Relaxed surfaces of AlLiP2S6 (P-31c)

Miller indices refer to the conventional cell with roughly a = 5.9 Å, c = 12.4 Å. A slab's termination, or an adsorbate's site, needn't be the most stable one. Unless it was free, the lattice is the bulk crystal's, which may come from another functional.

A (10-10) slab (6 Al, 6 Li, 12 P and 36 S atoms), relaxed in r2SCAN+rVV10:
60
Lattice="5.9329 0 0 0 12.7845 0 0 0 31.1868" pbc="T T F"
S 4.573 1.793 7.121
S 1.36 4.599 7.121
Al 2.966 3.196 8.044
S 1.7 1.329 8.518
S 4.233 5.064 8.518
P 5.754 2.111 8.752
P 0.179 4.281 8.752
S 5.237 7.827 10.3
S 0.696 11.35 10.3
S 4.79 1.798 10.481
S 1.143 4.594 10.481
Li 3.237 6.609 10.812
Li 2.696 12.568 10.812
P 5.91 8.479 12.036
P 0.022 10.698 12.036
S 1.82 1.638 12.27
Al 0 3.196 12.262
S 4.113 4.754 12.27
S 1.966 8.032 12.312
S 3.967 11.145 12.312
S 4.899 1.594 13.727
S 1.034 4.798 13.727
S 4.846 8.057 13.75
Al 2.966 9.588 13.801
S 1.086 11.12 13.75
P 2.939 2.103 13.918
P 2.994 4.29 13.918
S 2.089 8.015 15.512
S 3.844 11.162 15.512
Li 0 0 15.593
Li 0 6.392 15.593
S 2.089 1.623 15.675
S 3.844 4.77 15.675
P 2.939 8.495 17.269
P 2.994 10.682 17.269
S 4.846 1.665 17.436
Al 2.966 3.196 17.386
S 1.086 4.727 17.436
S 4.899 7.987 17.46
S 1.034 11.19 17.46
S 1.966 1.64 18.875
S 3.967 4.752 18.875
S 1.82 8.03 18.917
Al 0 9.588 18.925
S 4.113 11.146 18.917
P 5.91 2.086 19.15
P 0.022 4.306 19.15
Li 3.237 0.217 20.375
Li 2.696 6.175 20.375
S 4.79 8.19 20.706
S 1.143 10.986 20.706
S 5.237 1.434 20.887
S 0.696 4.958 20.887
P 5.754 8.503 22.435
P 0.179 10.673 22.435
S 1.7 7.721 22.668
S 4.233 11.456 22.668
Al 2.966 9.588 23.142
S 4.573 8.185 24.066
S 1.36 10.992 24.066

A (0001) slab (4 Al, 4 Li, 8 P and 24 S atoms), relaxed in r2SCAN+rVV10 with the first 18 atoms held:
40
Lattice="5.9329 0 0 0 10.2761 0 0 0 26.8445" pbc="T T F"
P 2.966 1.713 11.32
P 0 6.851 11.32
S 1 1.858 11.801
S 4.076 3.343 11.801
S 0.858 5.075 11.801
S 3.966 6.996 11.801
S 1.109 8.481 11.801
S 3.824 10.213 11.801
Li 0 0 13.422
Li 2.966 5.138 13.422
S 2.109 0.063 15.044
S 4.824 1.795 15.044
S 1.967 3.28 15.044
S 5.075 5.201 15.044
S 1.857 6.933 15.044
S 4.933 8.418 15.044
P 0 3.425 15.524
P 2.966 8.563 15.524
S 4.909 1.851 8.639
S 1.863 3.345 8.624
S 5.038 5.123 8.624
S 1.972 6.953 8.633
S 4.857 8.493 8.651
S 2.096 10.206 8.655
P 2.935 1.728 9.143
P 0.026 6.838 9.138
Li 5.927 0.016 10.063
Al 5.911 3.496 10.128
Al 2.978 8.493 10.14
Al 2.988 1.642 16.717
Al 5.921 6.921 16.705
Li 2.972 5.123 16.781
P 0.031 3.41 17.702
P 2.94 8.576 17.707
S 3.861 0.015 18.221
S 1.104 1.793 18.221
S 3.99 3.287 18.206
S 0.87 5.208 18.189
S 4.042 6.921 18.193
S 0.994 8.461 18.212

A (2-1-12) slab (8 Al, 8 Li, 16 P and 48 S atoms), relaxed in r2SCAN+rVV10 with the first 26 atoms held:
80
Lattice="10.2761 0 0 0 14.0941 0 0 0 25.4706" pbc="T T F"
P 8.563 6.456 10.929
P 6.851 13.503 10.929
Al 3.425 0.402 11.39
Al 1.713 7.449 11.39
P 6.851 1.394 11.851
P 8.563 8.441 11.851
S 1.795 5.239 12.412
S 3.343 12.286 12.412
S 8.418 5.192 12.511
S 6.996 12.239 12.511
S 5.201 5.133 12.64
S 10.213 12.18 12.64
Li 0 3.301 12.735
Li 5.138 10.348 12.735
S 5.075 1.469 12.831
S 0.063 8.516 12.831
S 1.858 1.409 12.959
S 3.28 8.456 12.959
S 8.481 1.363 13.059
S 6.933 8.41 13.059
P 3.425 5.207 13.62
P 1.713 12.254 13.62
Al 6.851 6.2 14.081
Al 8.563 13.247 14.081
P 1.713 0.146 14.541
P 3.425 7.193 14.541
S 3.029 0.544 6.898
S 2.109 7.591 6.898
S 9.992 0.974 7.414
S 5.422 8.021 7.414
S 2.067 4.279 7.828
S 3.071 11.326 7.828
P 1.654 0.868 8.191
P 3.484 7.915 8.191
P 1.84 2.854 9.141
Li 4.064 4.598 9.071
P 3.298 9.901 9.141
Li 1.074 11.645 9.071
Al 9.033 1.436 9.411
Al 6.382 8.483 9.411
S 6.979 6.302 9.693
S 8.435 13.349 9.693
S 0.054 6.452 9.939
S 5.084 13.499 9.939
S 3.566 6.789 9.966
S 1.572 13.836 9.966
S 7.102 2.582 10.211
S 8.312 9.629 10.211
S 0.061 3.031 10.269
S 5.077 10.078 10.269
S 3.435 2.637 10.42
S 1.703 9.684 10.42
Li 5.374 1.963 15.232
Li 10.04 9.01 15.232
S 10.103 3.639 15.346
S 3.154 4.024 15.312
S 6.777 4.074 15.259
S 5.311 10.686 15.346
S 1.984 11.071 15.312
S 8.638 11.121 15.259
S 10.218 0.144 15.518
S 5.196 7.191 15.518
S 6.945 0.076 15.759
S 8.469 7.123 15.759
S 3.27 0.292 15.854
S 1.868 7.339 15.854
Al 1.278 5.149 16.13
Al 3.86 12.196 16.13
P 8.371 3.899 16.519
P 7.043 10.946 16.519
Li 8.931 0.7 17.444
P 8.693 5.887 17.427
Li 6.483 7.747 17.444
P 6.721 12.934 17.427
S 8.112 2.732 18.069
S 0.355 5.72 18.134
S 7.302 9.779 18.069
S 4.783 12.767 18.134
S 7.441 6.185 18.897
S 7.973 13.232 18.897

A (11-20) slab (8 Al, 8 Li, 16 P and 48 S atoms), relaxed in r2SCAN+rVV10:
80
Lattice="10.2761 0 0 0 12.7845 0 0 0 26.8931" pbc="T T F"
S 7.436 5.319 7.093
S 2.84 11.711 7.093
S 8.267 1.361 7.76
S 2.009 7.754 7.76
S 4.982 2.023 8.093
S 5.294 8.415 8.093
P 6.902 2.264 8.84
P 7.158 4.508 8.812
P 3.374 8.657 8.84
P 3.118 10.9 8.812
Li 9.935 0.039 9.145
Li 0.341 6.431 9.145
Al 4.035 3.3 9.718
Al 6.241 9.692 9.718
S 5.348 5.096 9.787
S 4.928 11.488 9.787
S 2.086 4.629 9.979
S 8.191 11.022 9.979
S 8.733 4.78 10.11
S 1.544 11.173 10.11
S 3.294 1.442 10.86
S 6.884 1.866 10.889
S 6.983 7.834 10.86
S 3.392 8.258 10.889
S 10.209 1.618 11.106
S 0.067 8.011 11.106
Al 8.557 3.251 11.876
Al 1.719 9.643 11.876
Li 5.216 0.051 11.953
P 1.701 2.029 12.014
P 1.791 4.214 11.973
Li 5.06 6.443 11.953
P 8.575 8.421 12.014
P 8.486 10.606 11.973
S 0.037 4.763 12.8
S 10.239 11.155 12.8
S 6.99 4.838 12.926
S 3.286 11.23 12.926
S 3.413 4.678 13.08
S 6.863 11.07 13.08
S 8.551 1.714 13.813
S 1.725 8.107 13.813
S 1.852 1.555 13.968
S 8.424 7.947 13.968
S 5.175 1.63 14.093
S 5.101 8.022 14.093
P 6.929 2.179 14.92
P 6.839 4.364 14.879
Li 0.078 6.342 14.94
P 3.347 8.571 14.92
P 3.437 10.756 14.879
Li 10.198 12.734 14.94
Al 3.419 3.141 15.017
Al 6.857 9.533 15.017
S 5.071 4.774 15.787
S 5.205 11.166 15.787
S 1.746 4.527 16.004
S 8.432 4.951 16.033
S 8.53 10.919 16.004
S 1.844 11.343 16.033
S 3.594 1.612 16.783
S 6.682 8.004 16.783
S 7.224 1.763 16.914
S 3.053 8.155 16.914
S 0.21 1.296 17.106
S 10.066 7.688 17.106
Al 9.173 3.092 17.175
Al 1.103 9.485 17.175
Li 4.797 6.353 17.748
Li 5.479 12.746 17.748
P 2.02 1.884 18.082
P 1.764 4.128 18.053
P 8.256 8.276 18.082
P 8.512 10.52 18.053
S 10.12 4.369 18.8
S 0.156 10.762 18.8
S 3.129 5.031 19.133
S 7.147 11.423 19.133
S 2.298 1.073 19.8
S 7.978 7.465 19.8
